Relaxed structures: amorphous SiO2/HfO2 with an oxide layer of 50% In and 50% P

Each slab has the added oxide between SiO2 below and HfO2 above. Learned potentials melted, quenched and relaxed it. DFT then relaxed only its middle, for up to 12 steps.

A slab (Hf24In4O112P4Si24), relaxed in r2SCAN:
168
Lattice="10.5 0 0 0 10.5 0 0 0 30" pbc="T T F"
O 3.287 2.171 5.438
O 3.533 9.895 5.383
O 1.272 0.677 5.471
O 3.229 7.18 5.732
O 9.991 2.781 5.825
O 2.45 4.68 5.949
Si 2.821 0.724 5.986
O 5.011 3.895 6.126
O 9.232 0.253 6.175
Si 0.002 1.269 6.232
O 7.404 2.807 6.282
Si 3.462 3.5 6.345
Si 3.416 8.642 6.413
Si 2.376 6.126 6.643
Si 8.826 3.444 6.753
O 0.836 6.633 6.805
O 8.62 5.064 6.852
Si 6.089 3.212 7.13
O 1.993 8.897 7.209
O 4.726 8.61 7.346
O 7.237 9.408 7.3
O 6.768 6.92 7.546
Si 8.752 9.887 7.474
O 3.221 0.674 7.592
O 9.786 8.64 7.646
Si 0.744 7.982 7.736
O 0.48 1.343 7.792
O 3.233 3.182 7.944
O 5.498 1.942 7.952
Si 7.53 5.58 7.968
Si 6.188 8.374 7.964
O 6.457 4.384 8.181
O 3.021 6.167 8.158
O 9.069 2.975 8.295
Si 3.953 1.817 8.493
O 8.807 0.345 8.793
Si 9.789 1.639 8.852
O 8.418 5.797 9.301
O 1.127 7.599 9.265
Si 2.546 6.852 9.587
O 6.169 8.546 9.562
O 3.693 1.629 10.05
O 3.717 7.848 10.037
O 10.367 1.843 10.339
Si 5.023 8.524 10.704
Si 8.465 5.382 10.842
O 2.235 5.971 10.93
O 4.628 10.014 11.139
O 9.306 4.045 11.181
Si 3.431 0.589 11.287
O 6.958 5.234 11.349
O 1.954 10.465 11.319
O 9.258 6.601 11.55
Si 10.032 2.72 11.674
O 5.618 7.761 11.983
O 9.291 9.025 12.14
O 5.086 3.63 12.208
O 0.94 2.987 12.438
O 0.782 7.67 12.425
In 0.258 10.455 12.38
Si 2.009 6.549 12.453
O 9.314 1.594 12.628
P 9.703 7.634 12.6
O 3.75 1.383 12.682
Si 6.36 4.556 12.698
O 3.381 7.14 13.04
Si 4.252 2.773 13.283
O 1.366 5.389 13.335
O 7.532 3.704 13.386
Si 5.005 7.186 13.385
O 5.711 5.729 13.607
Si 1.459 3.843 13.72
In 7.685 1.807 14.043
O 3.016 3.507 14.001
O 9.172 7.234 13.951
O 6.851 0.064 14.387
O 0.522 10.246 14.377
O 5.372 2.626 14.478
O 5.464 8.073 14.645
O 1.301 7.828 14.999
O 0.631 3.541 15.052
P 0.695 9.198 15.477
O 3.903 6.186 15.642
Hf 5.822 9.869 15.946
P 5.46 2.306 16.032
O 9.592 5.357 16.113
Hf 8.75 7.108 16.097
O 9.836 8.864 16.119
O 4.581 1.08 16.194
O 6.95 2.006 16.28
Si 0.368 4.475 16.392
O 7.143 5.791 16.531
O 1.743 9.615 16.492
O 1.58 5.544 16.62
Hf 5.51 6.929 16.597
Hf 2.59 7.613 16.611
O 7.147 8.409 16.62
O 5.068 3.534 16.813
O 4.312 8.678 16.756
In 3.37 4.653 17.05
O 0.332 3.482 17.65
O 6.275 10.405 17.912
O 3.938 6.467 18.084
O 8.924 7.057 18.247
O 8.058 3.419 18.354
O 1.625 7.744 18.412
O 8.742 10.441 18.454
Hf 7.531 5.252 18.648
O 6.3 7.019 18.616
Hf 7.455 1.601 18.66
O 2.927 3.477 18.663
Hf 7.298 8.82 18.798
O 2.614 10.078 19.011
O 5.666 1.906 19.511
Hf 1.073 3.448 19.462
P 2.014 8.78 19.477
O 5.798 4.871 19.66
In 4.495 0.141 19.939
O 0.444 1.646 19.881
O 0.565 5.3 19.963
Hf 4.711 6.755 19.993
O 5.603 8.864 19.994
Hf 9.813 0.121 20.14
Hf 4.393 3.424 20.118
Hf 9.923 6.869 20.09
O 0.655 8.894 20.233
O 8.406 5.595 20.424
O 3.056 8.161 20.443
O 8.261 1.413 20.504
O 8.527 8.674 20.469
O 3.264 1.782 20.609
O 3.428 5.225 20.593
O 4.441 3.444 22.178
O 9.694 3.438 22.194
O 4.442 6.945 22.174
O 9.693 6.941 22.195
O 4.44 10.447 22.177
O 9.692 10.437 22.192
O 1.916 3.444 22.376
O 7.167 3.447 22.383
O 1.913 6.943 22.371
O 7.169 6.948 22.383
O 1.913 10.441 22.373
O 7.166 10.45 22.384
Hf 3.033 1.693 22.659
Hf 8.284 1.696 22.678
Hf 3.032 5.196 22.658
Hf 8.284 5.196 22.679
Hf 3.032 8.693 22.656
Hf 8.284 8.699 22.677
Hf 0.453 3.44 23.773
Hf 5.694 3.447 23.766
Hf 0.452 6.941 23.773
Hf 5.694 6.948 23.763
Hf 0.451 10.439 23.771
Hf 5.692 10.449 23.766
O 4.402 1.7 24.134
O 9.661 1.69 24.147
O 4.401 5.201 24.133
O 4.401 8.698 24.13
O 1.603 1.69 24.191
O 6.844 1.7 24.201
O 1.599 5.195 24.191
O 6.841 5.198 24.196
O 9.656 5.189 24.152
O 1.6 8.688 24.191
O 6.841 8.7 24.197
O 9.657 8.697 24.15

A slab (Hf24In4O112P4Si24), relaxed in r2SCAN:
168
Lattice="10.5 0 0 0 10.5 0 0 0 29" pbc="T T F"
O 6.418 1.572 5.029
O 4.098 6.416 5.03
O 6.151 4.342 5.054
O 1.29 6.825 5.074
O 8.534 3.008 5.201
O 9.166 7.465 5.174
O 7.341 9.453 5.335
O 0.769 2.7 5.6
Si 6.956 3.012 5.598
O 6.619 6.899 5.606
O 4.811 10.078 5.594
O 10.021 4.987 5.663
Si 5.498 5.743 5.662
Si 6.309 0.128 5.788
Si 10.364 6.546 5.804
Si 2.75 7.057 5.769
Si 7.791 7.989 5.888
Si 9.867 3.431 6.009
O 2.774 8.665 6
O 2.642 0.963 6.059
Si 3.431 10.082 6.422
Si 2.055 2.389 6.557
O 3.116 3.634 6.577
O 6.863 2.955 7.231
O 5.06 5.32 7.168
O 2.64 6.227 7.162
O 6.517 0.387 7.373
O 10.346 6.828 7.415
Si 3.524 4.917 7.521
O 8.091 8.083 7.496
O 9.66 3.035 7.584
O 3.594 10.123 8.029
O 1.585 2.335 8.115
Si 6.589 1.735 8.258
Si 9.029 7.041 8.335
O 10.249 0.344 8.417
Si 0.041 1.969 8.469
O 8.13 5.674 8.509
O 5.258 2.194 9.083
O 3.334 4.731 9.104
O 7.827 1.743 9.275
Si 4.281 10.001 9.527
Si 7.299 5.189 9.816
O 9.387 7.341 9.85
O 5.86 9.912 9.751
O 5.733 5.24 9.902
Si 10.388 0.114 10.067
O 0.164 1.833 10.145
O 1.436 7.207 10.1
O 3.582 8.636 10.054
O 3.691 0.748 10.453
Si 4.196 4.82 10.454
O 0.162 4.943 10.466
O 1.211 9.818 10.508
Si 4.769 1.949 10.652
Si 0.081 6.532 10.656
Si 2.145 8.514 10.729
In 7.355 0.473 10.844
O 9.161 10.112 10.919
O 4.129 3.373 11.131
O 7.87 4.882 11.255
O 3.693 5.892 11.544
O 5.947 1.639 11.691
In 0.347 3.271 11.661
O 8.896 2.596 12.077
O 10.254 7.029 12.165
O 2.429 8.157 12.292
Si 8.357 3.984 12.599
Si 2.978 6.711 12.757
O 1.677 2.939 13.127
O 9.732 4.736 13.159
O 1.728 5.875 13.377
Si 0.099 6.13 13.462
O 7.224 3.914 13.777
O 4.194 7.01 13.821
O 6.048 8.649 14.316
P 1.495 2.457 14.579
O 0.216 1.583 14.662
O 10.113 6.749 14.825
P 4.643 8.133 14.809
O 3.627 9.234 14.84
O 2.765 1.665 14.901
O 8.534 9.761 14.871
P 7.558 3.559 15.309
O 8.145 2.169 15.387
Si 7.206 9.098 15.462
O 1.307 3.641 15.551
O 8.579 4.625 15.681
Hf 9.505 0.611 15.978
O 6.305 3.78 16.149
O 4.865 7.454 16.147
In 2.901 0.134 16.234
O 7.539 7.676 16.24
Hf 9.181 6.342 16.523
O 6.5 10.125 16.47
O 0.832 10.262 16.457
O 0.223 7.325 17.428
In 0.859 3.444 17.584
O 2.667 6.55 17.657
O 2.069 1.601 17.847
O 9.939 1.824 17.841
Hf 6.02 7.146 17.769
O 4.105 9.828 17.786
O 9.242 9.81 17.83
O 9.984 4.969 17.866
O 7.233 1.96 17.992
O 4.724 2.016 18.092
O 7.661 6.059 18.102
Hf 5.974 3.601 18.238
O 5.012 5.428 18.158
Hf 6.013 0.32 18.299
P 1.448 7.199 18.302
Hf 0.696 0.147 18.48
O 1.706 8.719 18.66
O 6.626 8.711 18.84
O 2.285 3.835 19.074
Hf 3.274 2.049 19.525
Hf 8.592 2.04 19.536
Hf 3.403 5.492 19.493
O 7.45 3.857 19.602
Hf 8.928 5.331 19.583
Hf 3.487 9.236 19.631
Hf 8.487 9.159 19.58
O 1.431 6.485 19.664
O 2.166 0.307 19.94
O 7.38 0.382 19.869
O 4.395 7.365 19.895
O 4.617 3.748 20.042
O 9.353 7.321 20.003
O 4.721 0.304 20.075
O 9.904 0.282 20.091
O 9.94 3.628 20.109
O 3.431 2.028 21.717
O 8.681 2.028 21.72
O 3.431 5.53 21.717
O 8.681 5.529 21.719
O 3.432 9.028 21.716
O 8.681 9.026 21.718
O 0.708 2.025 21.919
O 5.96 2.027 21.915
O 0.709 5.525 21.917
O 5.96 5.526 21.914
O 0.709 9.025 21.916
O 5.959 9.028 21.913
Hf 4.848 0.278 22.201
Hf 10.098 0.273 22.204
Hf 4.848 3.778 22.2
Hf 10.097 3.774 22.205
Hf 4.847 7.277 22.199
Hf 10.096 7.274 22.204
Hf 2.184 2.025 23.304
Hf 7.433 2.026 23.304
Hf 2.184 5.524 23.304
Hf 7.434 5.526 23.304
Hf 2.185 9.024 23.303
Hf 7.432 9.026 23.303
O 1.039 0.274 23.729
O 3.481 0.277 23.673
O 6.288 0.278 23.726
O 8.73 0.275 23.677
O 1.039 3.775 23.732
O 3.479 3.777 23.672
O 6.288 3.778 23.728
O 8.729 3.778 23.678
O 1.04 7.275 23.729
O 3.481 7.277 23.675
O 6.289 7.277 23.726
O 8.73 7.277 23.679

A slab (Hf24In4O112P4Si24), relaxed in r2SCAN:
168
Lattice="10.5 0 0 0 10.5 0 0 0 30" pbc="T T F"
O 2.559 4.74 5.387
O 4.433 6.752 5.4
O 5.259 4.156 5.456
O 10.474 4.151 5.723
Si 4.066 5.213 5.834
O 2.59 8.597 5.833
O 5.955 1.586 5.941
O 5.133 9.379 5.896
O 7.864 3.404 6.134
O 10.284 9.016 6.111
Si 4.122 8.143 6.239
Si 6.244 3.152 6.321
Si 1.242 4.993 6.338
O 0.971 6.608 6.37
O 7.634 10.082 6.397
Si 1.165 8.214 6.541
Si 6.064 0.06 6.555
Si 9.262 3.897 6.798
Si 8.955 9.348 7.037
O 3.843 5.244 7.433
O 9.126 5.378 7.44
O 8.441 7.936 7.611
O 4.256 7.725 7.838
O 5.896 3.523 7.866
O 1.379 4.453 7.89
O 9.848 2.943 8.013
O 5.434 0.229 8.054
O 1.408 8.662 8.074
O 6.817 6.023 8.214
Si 8.358 6.497 8.29
O 9.446 10.3 8.251
Si 3.867 6.323 8.627
Si 6.134 4.733 8.928
Si 0.545 3.571 8.987
O 2.537 6.74 9.463
Si 1.845 8.198 9.542
Si 5.882 0.324 9.635
O 4.852 5.488 9.629
O 7.466 0.756 9.657
Si 8.976 0.109 9.769
O 1.504 2.581 9.782
O 9 6.647 9.758
O 7.125 4.063 9.991
O 10.409 4.503 10.123
O 10.234 0.918 10.372
O 4.917 1.422 10.39
O 5.646 9.435 10.473
O 1.605 9.021 10.787
O 8.791 9.367 10.801
Si 9.694 5.71 10.876
Si 1.017 1.662 11.045
O 2.444 1.086 11.537
Si 7.535 3.928 11.536
O 0.259 6.554 11.748
Si 4.027 1.281 11.766
O 8.186 2.496 11.812
O 8.556 5.131 11.867
Si 5.494 9.233 12.127
O 0.303 2.359 12.337
O 6.182 4.192 12.374
Si 8.555 9.479 12.411
O 4.617 0.042 12.603
O 4.219 2.686 12.624
O 4.894 7.838 12.589
O 6.988 9.452 12.754
Si 9.31 1.971 12.89
O 9.189 0.355 12.983
O 9.259 8.212 13.12
Si 10.475 7.179 13.212
P 5.05 3.785 13.347
O 4.211 5 13.63
O 1.234 7.783 14.023
O 9.991 5.847 14.086
O 8.975 2.689 14.267
In 4.495 7.013 14.437
O 5.713 3.22 14.607
O 1.967 1.194 15.305
O 4.673 8.773 15.478
P 10.004 5.586 15.612
Si 1.55 7.613 15.635
O 3.278 3.353 15.679
O 9.384 9.641 15.69
O 5.769 5.851 15.846
O 2.832 6.651 15.8
In 8.16 2.29 16.019
O 0.504 4.503 15.966
O 8.608 5.292 16.103
P 2.982 1.903 16.182
O 0.062 6.935 16.207
O 4.294 1.115 16.278
Hf 5.073 4.151 16.432
In 0.596 0.16 16.488
O 7.189 8.422 16.532
O 1.655 8.911 16.532
O 7.36 0.251 16.597
P 8.314 9.484 16.749
Hf 5.288 9.885 16.846
O 9.933 1.903 16.97
O 6.664 3.131 17.217
In 7.246 6.482 17.307
Hf 1.806 4.277 17.543
O 2.409 2.229 17.576
O 3.74 4.826 17.884
O 8.985 9.109 18.086
O 1.591 6.201 18.234
O 4.541 8.837 18.448
O 0.919 0.377 18.56
O 5.586 0.648 18.596
O 5.615 6.292 18.579
Hf 3.477 7.019 18.581
O 8.87 6.332 18.66
O 8.468 0.911 18.955
Hf 10.201 2.009 19.005
O 0.615 3.783 19.004
Hf 6.803 2.151 19.145
Hf 0.151 7.385 19.083
O 2.062 8.329 19.421
O 8.51 3.333 19.543
O 5.45 3.354 19.843
O 6.909 8.858 20.215
Hf 5.255 10.01 20.195
Hf 8.84 5.116 20.286
Hf 5.3 5.212 20.264
Hf 8.524 9.928 20.296
Hf 1.566 10.083 20.271
O 10.262 8.88 20.381
O 3.666 6.357 20.468
O 3.414 0.342 20.658
O 10.464 6.215 20.688
O 6.808 0.902 20.824
O 10.475 0.998 20.792
O 7.082 5.901 20.794
O 1.705 4.918 22.411
O 5.206 4.919 22.412
O 8.707 4.918 22.41
O 1.706 10.167 22.413
O 5.205 10.168 22.413
O 8.708 10.168 22.413
O 1.706 2.193 22.605
O 5.206 2.194 22.607
O 8.704 2.194 22.605
O 1.705 7.445 22.603
O 5.206 7.445 22.606
O 8.705 7.444 22.605
Hf 3.455 1.078 22.896
Hf 6.955 1.079 22.896
Hf 10.454 1.079 22.895
Hf 3.455 6.33 22.894
Hf 6.955 6.33 22.894
Hf 10.455 6.329 22.893
Hf 1.706 3.664 23.994
Hf 5.206 3.665 23.995
Hf 8.706 3.665 23.994
Hf 1.706 8.914 23.995
Hf 5.207 8.915 23.996
Hf 8.707 8.915 23.996
O 3.456 2.518 24.421
O 6.955 2.517 24.423
O 10.455 2.518 24.418
O 3.455 4.959 24.368
O 6.957 4.958 24.368
O 10.454 4.959 24.368
O 3.455 7.767 24.42
O 6.956 7.766 24.422
O 10.456 7.767 24.419
O 3.455 10.209 24.371
O 6.955 10.207 24.37
O 10.456 10.209 24.37

A slab (Hf24In4O112P4Si24), relaxed in r2SCAN:
168
Lattice="10.5 0 0 0 10.5 0 0 0 30" pbc="T T F"
O 8.712 0.802 5.38
O 3.571 0.845 5.547
O 0.924 1.578 5.495
O 3.072 6.178 5.536
O 9.361 3.34 5.622
O 2.744 3.464 5.636
O 8.337 8.736 5.821
O 6.132 10.405 5.778
O 0.664 5.128 5.943
Si 9.87 1.815 5.959
O 8.807 6.131 6.031
O 4.128 8.732 6.006
Si 2.43 1.911 6.064
Si 7.721 10.218 6.123
Si 2.249 4.91 6.184
Si 4.583 10.281 6.305
Si 9.651 4.77 6.365
Si 3.612 7.319 6.592
Si 8.448 7.494 6.862
O 4.711 6.505 7.47
O 9.931 1.533 7.563
O 7.008 7.413 7.556
O 2.352 7.602 7.601
O 2.51 1.845 7.691
O 7.852 10.403 7.736
O 2.392 4.998 7.809
O 4.439 0.126 7.908
O 9.295 4.494 7.938
O 9.434 7.773 8.139
O 7.606 2.42 8.232
O 6.715 4.896 8.32
Si 6.062 6.389 8.33
Si 8.604 1.15 8.417
Si 2.115 6.365 8.64
Si 3.667 1.329 8.709
Si 7.96 3.932 8.691
O 4.771 2.489 9.085
O 0.626 6.364 9.298
Si 9.941 7.399 9.637
O 8.869 0.832 9.93
O 5.777 6.673 9.875
O 2.974 6.715 9.978
O 2.938 0.851 10.06
O 8.803 3.768 10.08
O 10.418 8.776 10.359
Si 5.547 2.28 10.555
O 6.391 0.873 10.743
O 8.885 6.731 10.714
O 6.546 3.521 10.871
O 0.556 0.765 11.153
Si 7.937 0.75 11.252
Si 2.032 1.413 11.281
O 2.171 3.034 11.419
O 4.369 4.897 11.442
Si 5.342 6.23 11.367
Si 8.08 3.485 11.473
Si 2.89 7.346 11.482
O 2.527 8.936 11.53
Si 10.254 9.864 11.546
O 4.522 2.334 11.796
O 8.651 9.984 11.942
O 4.432 7.376 12.013
Si 3.571 3.654 12.107
Si 8.319 6.191 12.143
O 8.271 2.047 12.168
O 6.712 6.243 12.209
O 8.61 4.626 12.439
O 1.969 6.527 12.515
O 2.552 0.721 12.746
O 0.472 9.467 12.949
Si 2.101 9.615 12.949
O 8.976 6.93 13.433
O 3.394 3.732 13.69
O 2.698 9.035 14.288
In 3.429 1.852 14.455
In 2.017 7.085 14.483
O 5.384 1.31 14.592
P 9.22 6.476 14.936
O 1.522 1.78 15.225
O 8.765 5.046 15.167
O 0.19 6.628 15.231
O 7.458 0.129 15.412
P 6.49 1.287 15.671
O 7.28 2.624 15.653
O 8.384 7.464 15.773
O 3.081 6.499 16.071
O 0.237 3.73 16.34
P 0.699 2.27 16.415
O 9.799 1.549 16.51
O 5.394 7.425 16.636
Hf 8.614 3.649 16.759
In 8.937 10.054 16.761
O 5.824 1.132 17.03
P 4.224 6.504 17.054
O 0.032 8.863 17.098
O 4.768 5.08 17.207
O 7.56 5.2 17.424
Hf 7.237 7.357 17.493
O 1.485 1.967 17.698
O 7.571 9.171 18.199
O 3.72 6.927 18.447
O 7.27 2.937 18.502
Hf 6.066 4.62 18.738
O 9.769 3.335 18.834
O 9.143 6.833 18.887
O 4.441 10.367 18.935
Hf 5.669 1.374 19.037
O 4.644 3.093 18.981
Hf 0.111 8.533 19.008
O 9.525 10.459 18.994
O 6.378 6.622 19.16
In 0.213 5.247 19.308
Hf 0.475 1.327 19.371
O 1.49 9.958 19.521
O 1.315 7.068 19.691
O 2.081 4.638 19.87
O 7.194 1.246 20.386
Hf 8.377 3.099 20.406
Hf 3.181 6.634 20.354
Hf 3.251 10.299 20.445
O 2.043 1.696 20.494
Hf 3.333 3.26 20.514
O 7.097 4.676 20.536
Hf 8.126 9.93 20.515
Hf 7.925 6.64 20.578
O 4.394 5.043 20.904
O 3.903 8.427 20.938
O 7.025 8.409 20.896
O 9.636 8.542 20.907
O 4.519 1.461 20.971
O 9.756 1.627 20.98
O 9.543 4.972 20.985
O 3.203 3.211 22.6
O 8.457 3.23 22.599
O 3.208 6.701 22.605
O 8.46 6.729 22.598
O 3.202 10.224 22.609
O 8.455 10.218 22.607
O 0.48 3.223 22.801
O 5.732 3.22 22.787
O 0.487 6.723 22.798
O 5.733 6.717 22.789
O 0.481 10.22 22.814
O 5.727 10.222 22.803
Hf 4.611 1.472 23.089
Hf 9.868 1.473 23.092
Hf 4.612 4.967 23.083
Hf 9.867 4.975 23.085
Hf 4.619 8.466 23.087
Hf 9.868 8.47 23.096
Hf 1.952 3.219 24.188
Hf 7.196 3.225 24.18
Hf 1.951 6.715 24.19
Hf 7.201 6.72 24.18
Hf 1.952 10.218 24.197
Hf 7.199 10.222 24.188
O 0.801 1.473 24.622
O 3.242 1.472 24.566
O 6.049 1.478 24.613
O 8.488 1.479 24.554
O 0.798 4.973 24.617
O 3.241 4.958 24.56
O 6.047 4.971 24.609
O 8.488 4.979 24.55
O 0.803 8.465 24.627
O 3.243 8.462 24.554
O 6.052 8.468 24.611
O 8.491 8.471 24.563

A slab (Hf24In4O112P4Si24), relaxed in r2SCAN:
168
Lattice="10.5 0 0 0 10.5 0 0 0 30" pbc="T T F"
O 4.519 5.859 5.324
O 4.384 8.617 5.425
O 6.736 7.377 5.463
O 4.951 3.143 5.658
O 8.844 5.83 5.801
Si 5.155 7.275 5.846
O 5.227 0.574 5.86
O 8.979 3.137 6
O 2.621 10.382 6.112
O 0.638 4.596 6.257
Si 4.517 4.554 6.315
Si 4.161 9.939 6.332
Si 8.043 7.101 6.397
O 8.569 0.456 6.506
Si 9.541 4.578 6.516
O 9.036 8.365 6.459
O 1.422 2.11 6.567
Si 5.426 1.963 6.675
Si 8.461 1.982 7.022
O 3.075 4.313 7.008
Si 1.598 0.597 7.148
Si 1.624 3.633 7.122
O 6.899 2.22 7.241
Si 9.264 9.726 7.296
O 0.322 10.137 7.341
O 5.689 4.797 7.421
O 5.017 7.252 7.473
O 7.51 6.721 7.895
O 4.508 1.939 8.029
O 4.37 9.854 7.971
O 9.303 4.631 8.15
Si 6.006 6.187 8.194
O 9.339 2.092 8.403
O 2.257 0.732 8.627
O 1.1 3.578 8.675
Si 3.866 0.668 8.813
O 8.564 9.489 8.763
Si 10.008 3.449 9.035
O 5.724 5.792 9.723
O 4.236 0.634 10.347
Si 8.594 10.049 10.33
O 8.076 1.066 10.376
O 9.843 3.749 10.598
O 10.157 9.895 10.842
O 4.054 3.829 10.927
Si 5.377 4.842 10.987
O 7.532 9.241 11.355
O 6.631 3.996 11.508
Si 3.741 0.285 11.845
O 2.29 10.049 11.837
In 7.668 2.333 11.859
O 1.612 3.221 11.919
Si 0.105 3.794 12.046
O 4.884 5.991 12.037
Si 0.681 9.666 12.103
Si 3.215 3.235 12.198
O 0.698 8.015 12.268
O 5.045 10.006 12.432
O 3.635 1.726 12.613
O 0.292 5.34 12.584
Si 6.664 9.763 12.652
O 9.515 2.873 12.852
Si 1.033 6.701 13.086
O 7.383 0.65 13.189
O 2.621 6.562 13.32
Si 4.03 5.762 13.369
O 0.127 10.414 13.388
O 3.592 4.192 13.489
O 6.603 8.546 13.796
In 9.476 1.294 14.318
O 5.052 6.312 14.53
O 0.423 6.986 14.625
Si 5.609 7.825 14.849
O 0.813 2.623 14.862
O 4.158 8.622 14.856
O 7.909 2.776 15.098
O 5.386 2.651 15.177
O 9.03 5.456 15.337
O 2.656 0.16 15.37
P 10.353 6.098 15.726
O 0.969 4.98 15.932
P 3.596 9.588 15.932
O 9.016 0.228 16.008
P 6.699 2.848 15.96
In 3.867 1.732 16.148
P 0.937 3.36 16.147
O 6.35 7.69 16.319
O 4.801 10.356 16.48
In 7.501 6.017 16.592
O 6.51 4.248 16.731
O 2.34 3.087 16.828
O 10.242 3.115 17.043
O 10.1 6.934 16.969
O 2.869 8.696 16.959
O 6.672 1.942 17.219
Si 9.184 0.019 17.53
O 0.089 9.793 18.028
O 8.128 9.393 18.311
O 8.873 1.252 18.585
O 4.33 1.754 18.573
O 7.968 6.769 18.579
O 4.507 4.257 18.729
O 4.72 6.978 18.725
Hf 6.193 3.146 18.839
O 1.138 4.379 18.823
Hf 9.854 8.038 18.786
O 8.124 3.952 18.878
O 1.23 7.308 18.94
Hf 3.09 8.229 18.907
O 4.737 9.47 18.862
O 1.163 1.792 18.965
Hf 6.361 8.289 19.001
Hf 2.784 3.131 19.149
Hf 9.982 3.091 19.093
O 2.654 9.825 20.107
Hf 4.599 0.487 20.172
Hf 8.19 0.34 20.328
Hf 0.974 0.378 20.306
Hf 8.105 5.517 20.297
Hf 1.149 5.743 20.297
Hf 4.613 5.651 20.28
O 6.376 1.782 20.432
O 6.532 9.735 20.446
O 9.828 9.652 20.44
O 6.317 4.531 20.489
O 9.905 4.548 20.585
O 2.862 4.559 20.622
O 9.761 7.031 20.598
O 2.989 7.084 20.719
O 6.427 7.088 20.682
O 2.984 1.818 20.775
O 9.813 1.801 20.805
O 1.14 0.685 22.393
O 4.633 0.683 22.395
O 8.127 0.682 22.395
O 1.137 5.941 22.369
O 4.63 5.936 22.373
O 8.129 5.938 22.369
O 1.137 3.211 22.578
O 4.632 3.209 22.589
O 8.133 3.208 22.584
O 1.139 8.468 22.567
O 4.642 8.466 22.57
O 8.137 8.466 22.567
Hf 2.889 7.349 22.848
Hf 9.888 7.351 22.847
Hf 2.884 2.093 22.881
Hf 6.382 2.095 22.882
Hf 9.885 2.097 22.876
Hf 6.387 7.348 22.851
Hf 1.136 4.689 23.957
Hf 4.633 4.689 23.965
Hf 8.134 4.689 23.959
Hf 1.14 9.927 23.971
Hf 4.639 9.927 23.974
Hf 8.137 9.927 23.973
O 9.886 0.722 24.346
O 2.882 5.981 24.326
O 6.382 5.981 24.327
O 9.884 5.981 24.319
O 2.886 0.721 24.355
O 6.382 0.723 24.356
O 2.881 3.539 24.401
O 6.385 3.542 24.399
O 9.887 3.541 24.393
O 2.89 8.777 24.385
O 6.391 8.778 24.39
O 9.889 8.779 24.385
